Relaxed surfaces of RuSiMg (P4/nmm)

Miller indices refer to the conventional cell with roughly a = 4.0 Å, c = 6.1 Å. A slab's termination, or an adsorbate's site, needn't be the most stable one. Unless it was free, the lattice is the bulk crystal's, which may come from another functional.

A (001) slab with H added as an adsorbate (HMg8Ru8Si8), relaxed in RPBE with the first 14 atoms held:
25
Lattice="4.1556 4.1556 0 -4.1556 4.1556 0 0 0 24.3395" pbc="T T F"
Mg -1.039 3.117 6.145
Mg 3.117 3.117 6.145
Si 1.039 1.039 6.702
Si 1.039 5.195 6.702
Ru -1.039 1.039 7.905
Ru -3.117 3.117 7.905
Ru 1.039 3.117 7.905
Ru -1.039 5.195 7.905
Si -1.039 3.117 9.17
Si 3.117 3.117 9.17
Mg 1.039 1.039 9.876
Mg 1.039 5.195 9.876
Mg -1.039 3.117 11.963
Mg 3.117 3.117 11.963
Si 1.041 1.041 12.693
Si 1.037 5.192 12.693
Ru -1.039 1.05 13.936
Ru -3.106 3.116 13.936
Ru 1.027 3.116 13.944
Ru -1.039 5.183 13.944
Si 3.118 3.118 15.135
Si -1.041 3.115 15.192
Mg 1.039 1.039 15.676
Mg 1.038 5.193 15.675
H 3.119 3.119 16.699

A (001) slab with H added as an adsorbate (HMg8Ru8Si8), relaxed in RPBE with the first 14 atoms held:
25
Lattice="4.1556 4.1556 0 -4.1556 4.1556 0 0 0 24.3395" pbc="T T F"
Mg -1.039 3.117 6.145
Mg 3.117 3.117 6.145
Si 1.039 1.039 6.702
Si 1.039 5.195 6.702
Ru -1.039 1.039 7.905
Ru -3.117 3.117 7.905
Ru 1.039 3.117 7.905
Ru -1.039 5.195 7.905
Si -1.039 3.117 9.17
Si 3.117 3.117 9.17
Mg 1.039 1.039 9.876
Mg 1.039 5.195 9.876
Mg -1.039 3.117 11.963
Mg 3.117 3.117 11.963
Si 1.039 1.039 12.69
Si 1.039 5.195 12.698
Ru -1.029 1.039 13.935
Ru -3.117 3.127 13.935
Ru 1.039 3.106 13.935
Ru -1.049 5.195 13.935
Si -1.039 3.117 15.07
Si 3.117 3.117 15.07
Mg 1.039 5.195 15.727
Mg 1.039 1.039 16.04
H 1.039 1.039 17.784

A (001) slab with CO added as an adsorbate (CMg8ORu8Si8), relaxed in RPBE with the first 14 atoms held:
26
Lattice="4.1556 4.1556 0 -4.1556 4.1556 0 0 0 24.3395" pbc="T T F"
Mg -1.039 3.117 6.145
Mg 3.117 3.117 6.145
Si 1.039 1.039 6.702
Si 1.039 5.195 6.702
Ru -1.039 1.039 7.905
Ru -3.117 3.117 7.905
Ru 1.039 3.117 7.905
Ru -1.039 5.195 7.905
Si -1.039 3.117 9.17
Si 3.117 3.117 9.17
Mg 1.039 1.039 9.876
Mg 1.039 5.195 9.876
Mg -1.039 3.117 11.963
Mg 3.117 3.117 11.963
Si -3.113 5.196 12.686
Si 1.033 5.193 12.675
Ru -1.033 1.039 13.926
Ru -3.117 3.124 13.934
Ru 1.039 3.109 13.941
Ru -1.047 5.195 13.948
Si -1.04 3.112 15.111
Si 3.119 3.122 15.111
Mg 1.045 5.197 15.692
Mg 1.033 1.037 15.78
C 0.827 0.979 18.006
O 0.711 0.947 19.151

A (001) slab with CO added as an adsorbate (CMg8ORu8Si8), relaxed in RPBE with the first 14 atoms held:
26
Lattice="4.1556 4.1556 0 -4.1556 4.1556 0 0 0 24.3395" pbc="T T F"
Mg -1.039 3.117 6.145
Mg 3.117 3.117 6.145
Si 1.039 1.039 6.702
Si 1.039 5.195 6.702
Ru -1.039 1.039 7.905
Ru -3.117 3.117 7.905
Ru 1.039 3.117 7.905
Ru -1.039 5.195 7.905
Si -1.039 3.117 9.17
Si 3.117 3.117 9.17
Mg 1.039 1.039 9.876
Mg 1.039 5.195 9.876
Mg -1.039 3.117 11.963
Mg 3.117 3.117 11.963
Si 1.019 1.085 12.698
Si 1.03 5.169 12.701
Ru -3.114 3.124 13.848
Ru -1.051 5.184 13.924
Ru 3.101 5.206 13.946
Ru 1.035 3.128 14.01
Si -1.067 3.122 15.078
Si -1.003 7.266 15.125
Mg 1.002 1.042 15.827
Mg 0.983 5.252 15.878
C 0.185 7.103 16.89
O -3.639 3.987 17.494
